Relaxed point defects in CdCa3O8 (P2)

Each is one defect in a periodic cell, named by the atoms that it adds and removes. Nearby atoms may have rearranged, and its site needn't be the most stable one. Unless it was free, the lattice is the bulk crystal's, which may come from another functional.

Cd in place of one O atom (Ca18Cd7O47, charge +1, atomic moments summing to 0.7 μB), loosely relaxed in r2SCAN:
72
Lattice="6.7235 -7.2718 0.0518 3.2364 7.2718 -6.1391 3.4871 7.2718 6.191" pbc="T T T"
O 7.986 2.148 -5.018
Cd 9.466 0.227 -4.788
O 7.176 2.984 -4.042
O 3.834 4.95 -4.001
O 6.999 -0.46 -3.868
Ca 4.965 10.245 -3.193
Ca 8.33 -2.326 -3.036
Ca 4.931 3.119 -3.045
Ca 8.381 4.896 -3.032
Ca 5.138 6.69 -2.995
Ca 7.98 1.344 -2.609
O 9.607 -0.308 -2.243
O 6.252 4.831 -2.171
O 2.806 3.196 -2.101
O 6.195 8.531 -2.07
O 6.183 -2.355 -2.013
O 9.496 3.015 -1.991
O 9.504 6.75 -1.995
O 5.927 1.437 -1.731
O 8.919 -1.095 -1.131
O 5.5 11.278 -1.121
O 5.509 -3.179 -0.958
O 2.221 2.364 -1.011
O 5.337 0.379 -0.879
O 5.558 4.353 -0.94
O 8.873 5.928 -0.907
O 5.575 7.747 -0.944
O 8.885 9.575 -0.895
O 8.858 2.371 -0.786
Cd 6.877 12.969 -0.364
Cd 6.905 -4.654 -0.047
Ca 3.409 -3.212 0.041
Cd 6.689 -1.148 0.029
Ca 3.385 4.198 -0.017
Cd 6.733 9.655 0.034
Ca 3.223 0.519 0.098
Ca 10.115 0.546 0.065
Ca 10.118 4.157 0.052
Cd 6.76 6.083 0.09
Ca 10.019 7.771 0.078
Cd 6.664 2.577 0.171
O 7.959 -2.824 0.958
O 4.575 -1.413 1.007
O 7.912 0.499 1.02
O 4.553 2.303 0.951
O 4.565 5.989 0.989
O 4.601 9.604 0.987
O 7.956 4.192 1.081
O 7.884 7.813 1.069
O 7.905 11.403 1.069
O 11.2 6.042 1.175
O 1.353 1.251 1.462
O 3.95 3.134 2.037
O 3.964 -0.55 2.061
O 7.277 1.305 2.122
O 10.664 3.132 2.122
O 3.908 6.762 2.095
O 7.269 -2.413 2.218
O 7.287 4.921 2.204
O 7.266 8.558 2.217
Ca 5.14 4.905 3.032
Ca 8.443 -0.555 3.088
Ca 5.107 1.288 3.088
Ca 8.486 3.088 3.146
Ca 5.084 8.581 3.106
Ca 8.375 6.734 3.208
O 2.909 4.769 3.868
O 6.287 3.082 4.13
O 6.216 6.766 4.109
O 9.662 1.31 4.168
O 9.033 0.381 5.193
O 5.765 5.855 5.197

Cd in place of one O atom (Ca18Cd7O47, charge -1, atomic moments summing to 0.9 μB), loosely relaxed in r2SCAN:
72
Lattice="6.7235 -7.2718 0.0518 3.2364 7.2718 -6.1391 3.4871 7.2718 6.191" pbc="T T T"
O 7.8 2.347 -5.085
O 4.38 4.223 -5.044
O 10.597 1.326 -4.148
O 7.147 3.124 -3.967
O 3.778 4.978 -3.893
Ca 8.485 1.199 -3.18
Ca 8.334 -2.312 -3.056
Ca 8.324 5.067 -3.099
Ca 5.046 10.369 -3.087
Ca 5.144 6.639 -3.041
Ca 4.856 3.08 -2.945
O 6.225 -2.5 -2.196
O 6.314 1.096 -2.199
O 9.594 3.187 -2.216
O 2.61 3.15 -2.07
O 6.04 8.513 -2.051
O 9.575 -0.562 -2.017
O 6.276 4.857 -2.036
O 9.537 6.819 -1.957
O 9.13 2.22 -1.172
O 5.672 0.291 -1.124
Cd 7.053 2.953 -1.081
O 2.066 2.316 -0.952
O 5.488 11.231 -0.976
O 5.585 -3.012 -0.949
O 8.855 -1.291 -0.915
O 8.925 5.946 -0.918
O 5.523 7.73 -0.89
O 8.764 9.532 -0.62
O 4.879 2.768 -0.529
Cd 6.735 5.945 -0.071
Ca 3.302 -3.198 0.018
Ca 10.082 0.481 0.042
Ca 3.633 0.777 -0.022
Ca 10.097 4.128 -0.029
Ca 3.256 4.171 0.042
Cd 6.687 -4.736 0.054
Cd 6.769 -1.124 0.131
Ca 9.962 7.832 0.156
Cd 6.771 9.677 0.163
Cd 6.738 13.489 0.177
O 7.862 4.043 0.761
O 4.596 9.508 0.936
O 4.585 -1.227 0.969
O 1.41 0.424 1.022
O 11.321 5.938 0.979
O 7.883 -3.026 1.068
O 4.558 5.905 1.052
O 7.888 0.704 1.188
O 7.829 7.445 1.236
Cd 5.9 3.136 1.331
O 4.095 -0.279 2.037
O 10.719 3.124 2.029
O 10.682 6.715 2.097
O 3.832 6.773 2.06
O 7.327 -2.257 2.23
O 7.26 8.453 2.194
O 7.075 1.37 2.25
O 3.949 3.141 2.268
Ca 8.597 3.072 2.924
O 6.936 4.804 2.921
Ca 5.085 8.58 3.087
Ca 8.375 -0.416 3.216
Ca 8.469 6.564 3.193
Ca 4.675 5.06 3.342
Ca 5.01 1.396 3.537
O 6.528 3.769 3.826
O 9.656 1.326 4.017
O 6.202 6.823 4.254
O 2.688 5.181 4.433
O 9.045 0.74 5.261
O 5.639 5.991 5.295

Cd in place of one O atom (Ca18Cd7O47, charge -3, atomic moments summing to 0.9 μB), loosely relaxed in r2SCAN:
72
Lattice="6.7235 -7.2718 0.0518 3.2364 7.2718 -6.1391 3.4871 7.2718 6.191" pbc="T T T"
Ca 6.85 3.858 -5.821
O 8.212 1.984 -5.245
O 4.309 4.427 -5.103
Cd 9.281 0.102 -4.464
O 3.647 4.908 -3.856
O 7.152 -0.321 -3.762
O 6.781 3.598 -3.62
Ca 5.137 6.554 -3.286
Ca 8.215 -2.245 -2.874
Ca 7.9 1.838 -2.908
Ca 4.827 3.19 -2.875
Ca 8.256 5.033 -2.904
Ca 4.776 9.779 -2.94
O 10.111 0.63 -2.559
O 6.035 -2.348 -2.152
O 2.66 3.138 -2.076
O 6.295 8.167 -2.122
O 9.556 6.792 -1.959
O 9.433 3.28 -1.913
O 5.94 1.409 -1.814
O 5.909 5.285 -1.545
O 5.568 11.129 -1.276
O 5.609 -3.15 -0.966
O 2.187 2.215 -1.008
O 5.458 0.339 -0.912
O 8.743 -1.454 -0.785
O 8.814 2.447 -0.822
O 5.35 4.105 -0.822
O 8.885 6.024 -0.846
O 5.634 8.204 -0.796
O 8.907 9.586 -0.819
Cd 7.015 13.247 -0.446
Ca 10 0.402 -0.266
Cd 6.848 -4.91 -0.097
Ca 3.353 0.401 -0.029
Cd 6.777 -1.252 0.072
Cd 6.674 2.532 0.135
Ca 3.175 4.13 0.106
Ca 10.17 4.194 0.074
Ca 10.256 7.715 0.095
Cd 6.701 6.348 0.183
Cd 6.774 9.878 0.172
O 11.644 5.797 0.661
O 1.312 0.459 0.853
O 4.615 -1.368 0.97
O 7.865 0.62 1.022
O 4.557 2.202 0.994
O 4.531 5.928 0.98
O 4.543 9.646 1.016
O 7.966 4.153 1.067
O 8.034 7.874 1.115
O 7.886 -3.499 1.393
O 4.06 -0.497 2.049
O 3.9 6.77 2.043
O 7.156 -2.408 2.102
O 3.932 3.035 2.082
O 7.277 5.013 2.086
O 7.265 1.312 2.22
O 10.628 3.184 2.167
O 7.292 8.665 2.161
Ca 8.438 -0.641 2.956
Ca 5.142 4.848 2.987
Ca 5.063 8.584 3.027
Ca 8.451 3.104 3.135
Ca 5.134 1.31 3.156
Ca 8.485 6.794 3.163
O 2.971 4.804 3.889
O 9.667 1.298 3.997
O 6.271 6.75 3.984
O 6.315 3.063 4.184
O 9.107 0.275 4.924
O 5.907 5.746 5.038

O in place of one Ca atom (Ca17Cd6O49, charge +2, atomic moments summing to 1.7 μB), loosely relaxed in r2SCAN:
72
Lattice="6.7235 -7.2718 0.0518 3.2364 7.2718 -6.1391 3.4871 7.2718 6.191" pbc="T T T"
O 7.893 2.266 -5.11
O 4.366 8.133 -4.88
O 7.172 3.082 -4.073
O 3.781 4.956 -4.078
O 7.184 -0.526 -4.049
O 7.127 6.738 -4.047
O 3.981 8.738 -3.594
O 4.993 9.571 -3.078
Ca 8.336 -2.373 -3.036
Ca 4.966 3.071 -3.013
Ca 8.341 4.901 -3.004
Ca 4.996 6.567 -3.011
Ca 8.272 1.31 -2.924
O 6.019 8.697 -2.474
O 6.19 -2.339 -2.111
O 6.141 1.295 -2.081
O 9.558 -0.529 -2.005
O 2.764 3.08 -2.017
O 6.206 4.946 -2.023
O 9.55 6.754 -2.047
O 9.279 3.107 -1.857
O 5.585 8.124 -1.22
O 5.519 -3.079 -0.988
O 5.441 0.518 -1.024
O 5.487 4.157 -0.975
O 8.884 -1.342 -0.941
O 2.107 2.331 -0.899
O 8.889 5.999 -0.933
O 8.81 9.535 -0.934
O 5.662 11.568 -0.943
O 8.759 2.245 -0.757
Cd 6.69 -4.763 -0.051
Cd 6.675 -1.099 -0.117
Ca 3.371 -3.143 0.028
Ca 3.35 0.523 0.041
Ca 10.064 4.134 0.046
Cd 6.75 6.069 0.047
Ca 10.067 0.516 0.078
Cd 6.706 2.508 0.07
Ca 3.358 4.133 0.079
Ca 10.083 7.786 0.073
Cd 6.743 9.737 0.124
Cd 6.742 13.483 0.222
O 4.634 2.264 0.893
O 4.632 5.998 0.92
O 4.598 9.589 0.949
O 4.606 -1.334 1.039
O 11.305 5.948 1.042
O 7.847 7.79 1.029
O 7.772 -2.947 1.057
O 7.93 0.308 1.1
O 7.895 4.272 1.063
O 7.958 11.36 1.105
O 4.175 3.151 2
O 7.341 1.292 2.064
O 10.663 3.076 2.114
O 3.976 6.726 2.06
O 7.249 8.526 2.201
O 7.381 -2.543 2.283
O 7.271 4.931 2.254
Ca 5.206 1.306 3.009
Ca 8.473 3.109 3.111
Ca 5.133 4.915 3.115
Ca 8.452 6.731 3.119
Ca 5.095 8.549 3.123
Ca 8.5 -0.544 3.157
O 2.883 4.778 4.025
O 9.653 1.28 4.117
O 6.301 3.085 4.178
O 6.192 6.724 4.244
O 9.073 0.469 5.249
O 5.522 5.938 5.337

O in place of one Ca atom (Ca17Cd6O49, charge +4), loosely relaxed in r2SCAN:
72
Lattice="6.7235 -7.2718 0.0518 3.2364 7.2718 -6.1391 3.4871 7.2718 6.191" pbc="T T T"
O 7.875 2.291 -5.099
O 4.388 8.124 -4.841
O 7.149 3.094 -4.071
O 7.158 -0.54 -4.027
O 3.785 4.932 -4.03
O 3.985 8.713 -3.576
Ca 4.936 3.016 -3.087
Ca 8.353 4.896 -3.053
Ca 8.319 -2.36 -3.012
Ca 8.252 1.301 -2.962
Ca 5.013 6.548 -2.997
O 4.993 9.563 -3.046
O 6.015 8.698 -2.463
O 6.132 1.272 -2.109
O 9.628 6.776 -2.083
O 9.575 -0.486 -2.013
O 2.731 3.078 -1.989
O 6.16 -2.29 -1.898
O 6.24 4.968 -1.867
O 9.174 3.108 -1.778
O 5.598 8.15 -1.204
O 5.442 -3.281 -1.105
O 5.41 4.06 -1.075
O 8.888 -1.284 -0.966
O 8.968 6.013 -1.008
O 5.514 0.617 -0.946
O 2.085 2.319 -0.892
O 8.785 9.535 -0.932
O 5.723 11.693 -0.889
O 8.689 2.252 -0.729
Cd 6.715 -1.037 -0.076
Cd 6.696 -4.759 0.021
Ca 3.373 -3.132 0.014
Ca 3.341 0.5 0.035
Cd 6.624 2.591 0.047
Cd 6.796 6.191 0.008
Ca 10.095 0.505 0.085
Ca 3.286 4.191 0.073
Ca 10.119 4.164 0.058
Ca 10.128 7.815 0.071
Cd 6.691 9.807 0.11
Cd 6.757 13.47 0.22
O 4.571 2.329 0.945
O 4.698 5.941 0.888
O 7.679 -2.84 0.984
O 4.629 -1.325 1.003
O 7.858 4.361 1.011
O 4.557 9.603 0.967
O 11.311 5.99 1.069
O 7.921 7.794 1.053
O 7.95 11.414 1.092
O 7.967 0.273 1.243
O 7.246 1.365 1.837
O 4.169 3.175 2.011
O 4.016 6.661 2.003
O 3.927 -0.549 2.079
O 10.653 3.111 2.121
O 7.207 8.523 2.138
O 7.361 -2.637 2.311
O 7.343 4.873 2.286
Ca 5.197 1.282 3.042
Ca 8.476 3.003 3.042
Ca 5.176 4.932 3.144
Ca 5.075 8.544 3.117
Ca 8.586 -0.819 3.225
Ca 8.423 6.749 3.168
O 9.586 1.136 3.961
O 2.972 4.577 3.961
O 6.275 3.045 4.176
O 6.215 6.742 4.231
O 9.163 0.563 5.264
O 5.544 5.957 5.32

O in place of one Ca atom (Ca17Cd6O49, charge -2), loosely relaxed in r2SCAN:
72
Lattice="6.7235 -7.2718 0.0518 3.2364 7.2718 -6.1391 3.4871 7.2718 6.191" pbc="T T T"
O 7.994 2.507 -5.487
O 4.53 4.118 -5.082
O 7.504 2.841 -4.162
O 3.96 8.558 -4.19
O 3.784 4.919 -4.052
O 7.224 6.767 -3.98
O 6.551 1.828 -3.838
Ca 4.967 6.754 -3.074
Ca 8.324 -2.22 -3.028
Ca 4.87 3.092 -2.961
Ca 4.934 10.351 -2.993
Ca 8.393 4.89 -2.901
O 6.156 -2.368 -2.203
O 6.178 4.887 -2.217
O 2.721 3.187 -2.013
O 6.189 8.6 -1.992
O 9.585 -0.659 -1.915
O 9.519 6.771 -1.936
O 9.618 3.227 -1.842
O 5.574 0.087 -1.172
O 5.268 1.527 -1.202
O 5.586 4.326 -0.954
O 5.478 7.727 -1
O 5.654 -3.018 -0.947
O 2.224 2.292 -0.92
O 8.93 9.621 -0.904
O 5.689 11.55 -0.923
O 8.871 -1.391 -0.816
O 8.937 2.437 -0.787
O 8.834 6.006 -0.841
Ca 3.385 -3.086 -0.028
Ca 3.565 0.492 -0.019
Ca 10.024 0.554 0.008
Cd 6.803 2.497 -0.006
Cd 6.76 9.769 0.031
Cd 6.841 13.372 0.047
Cd 6.882 -4.825 0.072
Cd 6.746 -1.25 0.141
Ca 3.401 4.138 0.066
Cd 6.685 6.114 0.065
Ca 10.125 4.256 0.17
Ca 10.153 7.838 0.225
O 1.414 0.418 0.927
O 11.415 5.972 0.95
O 4.534 5.986 1.019
O 7.79 7.898 0.981
O 4.635 9.577 0.974
O 7.992 -3.073 1.142
O 4.564 -1.433 1.133
O 7.836 0.57 1.061
O 4.62 2.383 1.092
O 7.932 4.089 1.097
O 10.242 6.136 1.824
O 10.723 3.118 2.126
O 7.217 4.941 2.099
O 3.885 6.809 2.089
O 7.277 -2.322 2.228
O 3.919 3.127 2.197
O 7.231 8.547 2.217
O 7.293 1.287 2.265
Ca 8.46 6.727 2.993
Ca 5.106 4.952 3.095
Ca 5.097 8.602 3.119
Ca 8.479 -0.523 3.164
Ca 5.125 1.31 3.164
Ca 8.505 3.114 3.151
O 2.963 4.902 3.952
O 6.336 3.145 4.133
O 6.278 6.781 4.08
O 9.7 1.334 4.202
O 9.056 0.407 5.193
O 5.708 5.94 5.182

O in place of one Ca atom (Ca17Cd6O49, charge -4), loosely relaxed in r2SCAN:
72
Lattice="6.7235 -7.2718 0.0518 3.2364 7.2718 -6.1391 3.4871 7.2718 6.191" pbc="T T T"
O 7.819 2.263 -5.46
O 4.398 4.374 -5.12
O 7.357 3.249 -4.473
O 10.559 1.3 -4.099
O 7.185 6.801 -3.9
O 3.825 4.905 -3.843
O 7.198 2.68 -3.176
Ca 8.361 -2.257 -2.977
Ca 4.987 3.099 -2.97
Ca 4.942 6.796 -3.037
Ca 4.967 10.355 -3.049
Ca 8.293 4.828 -2.911
O 6.173 8.594 -2.224
O 6.215 -2.507 -2.129
O 2.737 3.138 -1.964
O 9.557 6.704 -1.967
O 9.672 3.199 -1.894
O 6.147 5.121 -1.89
O 5.888 1.177 -1.764
O 3.025 6.396 -1.823
O 5.518 4.13 -0.956
O 5.494 8.029 -1.018
O 5.612 11.542 -1.047
O 5.581 -3.077 -0.899
O 2.14 2.283 -0.879
O 9.002 2.333 -0.898
O 8.878 5.935 -0.874
O 8.79 -1.398 -0.756
O 5.357 0.178 -0.788
O 8.605 9.275 -0.564
Cd 6.816 2.4 -0.124
Cd 6.739 6.383 -0.058
Ca 10.022 0.534 0.007
Ca 3.396 4.173 0.015
Cd 6.751 13.347 -0.016
Cd 6.724 -4.853 0.116
Ca 3.367 0.442 0.139
Ca 10.117 4.16 0.101
Cd 6.698 9.818 0.129
Cd 6.611 -1.298 0.242
Ca 9.956 7.728 0.208
O 4.635 2.286 0.94
O 4.559 6.05 0.926
O 1.251 0.389 0.978
O 7.875 0.46 1.037
O 8.021 3.921 0.997
O 11.371 5.861 1.011
O 4.593 9.593 0.975
O 7.925 -3.116 1.131
O 4.427 -1.417 1.162
O 7.792 7.632 1.506
O 7.446 5.131 1.643
O 3.972 3.123 2.004
O 3.918 6.827 2.043
O 10.504 6.466 2.066
O 7.251 -2.337 2.242
O 7.318 1.208 2.211
O 10.747 3.123 2.163
O 7.188 8.799 2.181
Ca 5.277 4.972 2.889
Ca 8.495 -0.564 3.15
Ca 8.522 3.042 3.067
Ca 5.108 8.597 3.145
Ca 5.242 1.533 3.341
Ca 8.54 6.583 3.296
O 6.518 3.409 3.696
O 3.047 4.887 3.889
O 6.297 6.788 4.055
O 9.691 1.273 4.182
O 5.644 5.972 5.128
O 8.989 0.406 5.193
Ca 6.6 3.903 5.815

O in place of one Ca atom (Ca17Cd6O49, charge +3, atomic moments summing to 2.6 μB), loosely relaxed in r2SCAN:
72
Lattice="6.7235 -7.2718 0.0518 3.2364 7.2718 -6.1391 3.4871 7.2718 6.191" pbc="T T T"
O 7.895 2.274 -5.107
O 4.375 8.135 -4.869
O 7.175 3.09 -4.072
O 7.175 -0.536 -4.048
O 3.783 4.943 -4.041
O 3.987 8.72 -3.588
Ca 4.96 3.036 -3.065
O 4.997 9.552 -3.055
Ca 8.317 -2.366 -3.019
Ca 8.254 1.291 -2.954
Ca 8.33 4.907 -3.019
Ca 5.02 6.54 -2.99
O 6.026 8.693 -2.449
O 6.148 1.282 -2.117
O 9.612 6.747 -2.086
O 6.183 -2.31 -2.025
O 9.58 -0.514 -2.003
O 2.746 3.076 -2.016
O 6.219 4.941 -1.895
O 9.236 3.1 -1.817
O 5.604 8.122 -1.196
O 5.47 -3.16 -1.016
O 8.891 -1.32 -0.95
O 5.474 0.613 -0.97
O 5.421 4.055 -1.014
O 8.933 6.008 -0.978
O 2.111 2.32 -0.892
O 8.805 9.538 -0.946
O 5.673 11.587 -0.944
O 8.716 2.263 -0.748
Cd 6.69 -4.776 -0.061
Cd 6.68 -1.075 -0.132
Ca 3.363 -3.148 0.018
Ca 3.347 0.497 0.036
Ca 3.318 4.176 0.037
Cd 6.791 6.121 0.037
Ca 10.062 0.508 0.089
Cd 6.666 2.548 0.063
Ca 10.063 4.163 0.07
Ca 10.102 7.799 0.068
Cd 6.74 9.74 0.132
Cd 6.756 13.48 0.249
O 4.655 5.962 0.895
O 4.572 9.607 0.945
O 7.739 -2.892 1.035
O 4.615 -1.333 1.028
O 4.589 2.322 0.965
O 7.873 4.309 1.035
O 11.318 5.954 1.044
O 7.882 7.792 1.04
O 7.939 11.396 1.085
O 7.954 0.269 1.155
O 7.283 1.351 1.899
O 4.14 3.152 2.018
O 3.998 6.7 2.026
O 3.915 -0.529 2.09
O 10.643 3.095 2.11
O 7.229 8.519 2.181
O 7.386 -2.62 2.31
O 7.283 4.921 2.261
Ca 5.226 1.273 3.063
Ca 8.48 3.101 3.1
Ca 5.174 4.951 3.128
Ca 8.447 6.735 3.135
Ca 5.076 8.557 3.108
Ca 8.542 -0.622 3.191
O 2.94 4.725 4.015
O 9.626 1.236 4.062
O 6.269 3.085 4.146
O 6.205 6.746 4.24
O 9.109 0.475 5.253
O 5.533 5.956 5.33

O in place of one Ca atom (Ca17Cd6O49, charge +1, atomic moments summing to 0.9 μB), loosely relaxed in r2SCAN:
72
Lattice="6.7235 -7.2718 0.0518 3.2364 7.2718 -6.1391 3.4871 7.2718 6.191" pbc="T T T"
O 7.884 2.266 -5.099
O 4.504 4.059 -5.054
O 4.386 8.111 -4.867
O 7.174 3.088 -4.056
O 3.77 4.946 -4.101
O 7.14 -0.502 -4.012
O 3.987 8.728 -3.604
O 4.989 9.562 -3.066
Ca 8.329 -2.355 -3.028
Ca 4.97 3.061 -2.997
Ca 8.399 4.901 -3.011
Ca 5.005 6.55 -3.036
Ca 8.258 1.314 -2.912
O 6.016 8.692 -2.469
O 6.187 -2.355 -2.098
O 9.578 -0.513 -2.035
O 6.136 1.297 -2.029
O 2.77 3.09 -2.024
O 6.223 4.935 -2.043
O 9.547 6.773 -2.021
O 9.286 3.1 -1.857
O 5.585 8.097 -1.231
O 5.487 -3.123 -1.018
O 8.897 -1.317 -0.966
O 5.45 0.464 -1.006
O 5.483 4.185 -0.973
O 2.113 2.31 -0.924
O 8.891 5.993 -0.918
O 8.808 9.533 -0.933
O 5.694 11.614 -0.863
O 8.755 2.257 -0.747
Cd 6.707 -1.136 -0.077
Cd 6.71 -4.759 -0.017
Ca 3.37 -3.15 0.027
Ca 3.357 0.514 0.041
Ca 10.125 4.131 0.01
Cd 6.754 6.06 0.045
Ca 10.066 0.511 0.061
Cd 6.715 2.534 0.07
Ca 3.31 4.127 0.095
Ca 10.078 7.789 0.08
Cd 6.729 9.771 0.083
Cd 6.702 13.429 0.153
O 4.657 2.267 0.873
O 4.626 5.985 0.903
O 7.734 -2.923 0.984
O 4.607 -1.349 1.027
O 7.831 7.803 1.026
O 4.605 9.571 0.963
O 7.944 0.352 1.088
O 7.912 4.292 1.074
O 11.279 5.98 1.081
O 4.162 3.126 1.986
O 3.981 6.734 2.036
O 3.916 -0.539 2.089
O 7.331 1.309 2.058
O 10.669 3.089 2.106
O 7.254 8.524 2.214
O 7.423 -2.509 2.291
O 7.24 4.917 2.265
Ca 5.211 1.313 3.009
Ca 8.477 3.102 3.102
Ca 5.069 4.911 3.132
Ca 8.437 6.714 3.133
Ca 5.092 8.546 3.123
Ca 8.487 -0.571 3.153
O 2.841 4.819 3.992
O 9.654 1.273 4.096
O 6.282 3.093 4.172
O 6.186 6.712 4.244
O 9.078 0.525 5.267
O 5.537 5.938 5.359

O in place of one Ca atom (Ca17Cd6O49, charge -1, atomic moments summing to 0.9 μB), loosely relaxed in r2SCAN:
72
Lattice="6.7235 -7.2718 0.0518 3.2364 7.2718 -6.1391 3.4871 7.2718 6.191" pbc="T T T"
O 7.988 2.543 -5.374
O 4.566 4.077 -5.076
O 3.949 8.578 -4.221
O 3.793 4.908 -4.089
O 7.597 2.747 -4.028
O 6.663 1.809 -3.699
Ca 4.962 6.761 -3.082
Ca 8.326 -2.22 -3.02
Ca 4.948 10.35 -3.019
Ca 4.852 3.102 -2.926
Ca 8.384 4.973 -2.903
O 6.144 -2.398 -2.185
O 6.18 4.887 -2.227
O 2.716 3.194 -2.017
O 6.187 8.602 -2.005
O 9.583 -0.646 -1.928
O 9.548 3.185 -1.887
O 9.517 6.785 -1.918
O 5.569 0.084 -1.186
O 5.281 1.522 -1.201
O 5.592 4.335 -0.958
O 5.488 7.737 -0.998
O 5.641 -3.052 -0.935
O 2.228 2.298 -0.927
O 8.927 2.419 -0.856
O 8.959 9.627 -0.898
O 5.65 11.532 -0.93
O 8.874 -1.383 -0.83
O 8.844 5.996 -0.83
Ca 3.376 -3.036 -0.091
Cd 6.885 -4.813 0.047
Ca 3.557 0.501 -0.024
Ca 10.035 0.527 0.007
Cd 6.77 2.497 0.037
Cd 6.76 9.763 0.024
Cd 6.83 13.377 0.046
Cd 6.748 -1.245 0.126
Ca 3.396 4.15 0.063
Cd 6.685 6.128 0.065
Ca 10.132 4.265 0.186
Ca 10.145 7.821 0.192
O 1.406 0.423 0.92
O 4.538 5.993 1.016
O 11.406 5.978 0.95
O 7.82 7.911 0.989
O 4.614 9.587 0.955
O 7.972 -3.043 1.137
O 4.556 -1.441 1.127
O 7.844 0.571 1.053
O 4.608 2.39 1.087
O 7.952 4.064 1.081
O 10.258 6.176 1.839
O 3.991 -0.496 2.143
O 10.726 3.125 2.121
O 7.216 4.911 2.066
O 3.886 6.808 2.09
O 3.91 3.134 2.189
O 7.264 8.551 2.23
O 7.264 -2.329 2.251
O 7.281 1.275 2.256
Ca 8.437 6.685 2.992
Ca 8.508 3.085 3.14
Ca 5.095 4.951 3.082
Ca 5.101 8.602 3.113
Ca 8.481 -0.52 3.163
Ca 5.114 1.321 3.16
O 2.953 4.899 3.968
O 6.337 3.146 4.12
O 6.275 6.776 4.07
O 9.703 1.332 4.207
O 9.045 0.43 5.212
O 5.682 5.953 5.169

O in place of one Cd atom (Ca18Cd5O49, charge +2, atomic moments summing to 3.5 μB), loosely relaxed in r2SCAN:
72
Lattice="6.7235 -7.2718 0.0518 3.2364 7.2718 -6.1391 3.4871 7.2718 6.191" pbc="T T T"
O 7.709 2.296 -5.038
O 4.428 7.742 -5.049
O 7.24 -0.534 -4.116
O 7.124 3.101 -4.027
O 3.842 4.919 -3.963
O 7.102 6.741 -3.995
O 3.879 8.449 -4.029
Ca 8.375 -2.351 -3.066
Ca 4.996 3.067 -3.059
Ca 8.362 1.242 -3
Ca 8.365 4.916 -3.006
Ca 5.018 10.327 -2.957
Ca 5.022 6.595 -2.874
O 6.2 -2.318 -2.281
O 6.21 1.271 -2.143
O 2.864 3.094 -2.109
O 6.131 8.498 -2.096
O 9.555 3.083 -2.046
O 6.257 4.883 -1.968
O 9.591 6.71 -2.034
O 9.507 -0.603 -1.914
O 5.41 -2.592 -1.133
O 2.258 2.307 -1.069
O 5.52 0.598 -1.001
O 5.504 4.069 -0.968
O 5.551 11.385 -0.951
O 8.889 2.318 -0.939
O 8.921 5.932 -0.941
O 5.565 7.812 -0.896
O 8.868 9.563 -0.878
O 8.79 -1.374 -0.84
Ca 3.369 -3.118 0.004
Ca 3.37 0.501 0.015
Cd 6.728 2.45 0.036
Ca 3.404 4.119 -0.019
Cd 6.745 13.27 0.036
Cd 6.656 -1.038 0.07
Ca 10.079 0.51 0.09
Ca 10.087 4.119 0.086
Cd 6.758 6.075 0.077
Ca 10.08 7.744 0.05
Cd 6.733 9.708 0.101
O 6.682 -4.035 0.389
O 7.735 -3.494 0.929
O 4.564 2.289 1.021
O 7.9 4.144 1.046
O 4.561 5.94 0.987
O 11.358 5.928 0.985
O 4.571 9.571 1.007
O 4.549 -1.301 1.064
O 7.88 0.624 1.057
O 7.948 7.768 1.054
O 7.922 11.463 1.054
O 7.348 -2.388 1.942
O 3.867 3.101 2.075
O 3.903 6.721 2.087
O 7.269 8.562 2.134
O 10.643 3.085 2.159
O 7.257 4.921 2.163
O 7.333 1.277 2.284
Ca 8.47 -0.616 3.038
Ca 5.099 1.286 3.136
Ca 8.45 3.145 3.149
Ca 5.097 4.905 3.112
Ca 8.446 6.76 3.122
Ca 5.109 8.54 3.095
O 2.894 4.915 4.05
O 6.258 6.735 4.146
O 9.611 1.277 4.205
O 6.28 3.098 4.174
O 9.057 0.503 5.18
O 5.621 5.954 5.253

O in place of one Cd atom (Ca18Cd5O49, charge -2), loosely relaxed in r2SCAN:
72
Lattice="6.7235 -7.2718 0.0518 3.2364 7.2718 -6.1391 3.4871 7.2718 6.191" pbc="T T T"
O 4.5 7.711 -5.064
O 6.716 2.183 -4.621
O 10.501 1.223 -3.982
O 7.171 6.759 -4
O 7.24 3.337 -3.887
O 3.866 4.889 -3.933
Ca 8.406 -2.351 -3.051
Ca 8.363 1.34 -3.111
Ca 5.065 3.058 -3.102
Ca 4.967 10.311 -3.141
Ca 4.974 6.742 -3.025
Ca 8.319 4.988 -2.917
O 6.155 -2.378 -2.318
O 6.206 1.177 -2.145
O 2.91 3.105 -2.113
O 6.184 8.542 -2.136
O 9.52 -0.508 -2.014
O 9.511 3.085 -1.97
O 9.433 6.759 -1.909
O 6.164 5.057 -1.834
O 5.497 11.291 -1.051
O 5.505 -2.537 -1.004
O 2.267 2.304 -1.007
O 5.506 4.012 -0.979
O 8.872 9.611 -0.956
O 8.858 -1.317 -0.935
O 5.609 0.512 -0.938
O 8.865 2.247 -0.907
O 5.523 7.924 -0.944
O 8.88 5.917 -0.788
O 5.471 -3.921 -0.632
Ca 3.357 0.498 0.011
Cd 6.745 2.426 0.034
Ca 3.33 4.088 -0.012
Ca 10.149 7.772 0.035
Cd 6.778 13.478 -0.043
Ca 3.382 -3.19 0.073
Ca 10.095 0.482 0.078
Ca 10.1 4.087 0.091
Cd 6.697 6.153 0.082
Cd 6.736 9.753 0.064
Cd 6.814 -1.088 0.181
O 4.575 5.892 0.924
O 4.622 -1.268 1.043
O 4.622 2.253 0.988
O 11.412 5.847 0.974
O 7.932 7.794 1.01
O 4.582 9.557 1.016
O 7.871 11.557 0.99
O 7.945 0.652 1.115
O 7.983 3.942 1.169
O 8.249 -2.447 1.357
O 3.943 3.082 2.04
O 7.268 4.941 2.023
O 4.01 6.726 2.044
O 10.757 6.697 2.028
O 7.274 8.577 2.114
O 10.687 3.101 2.165
O 7.238 1.147 2.329
O 7.168 -2.476 2.373
Ca 8.485 -0.711 3.086
Ca 5.09 1.306 3.13
Ca 5.136 4.922 3.072
Ca 8.495 6.742 3.052
Ca 5.12 8.588 3.18
Ca 8.53 2.879 3.258
O 9.714 1.01 3.963
O 6.279 3.147 4.091
O 3.016 4.857 4.11
O 6.347 6.74 4.095
O 8.954 0.439 5.087
O 5.712 5.928 5.189
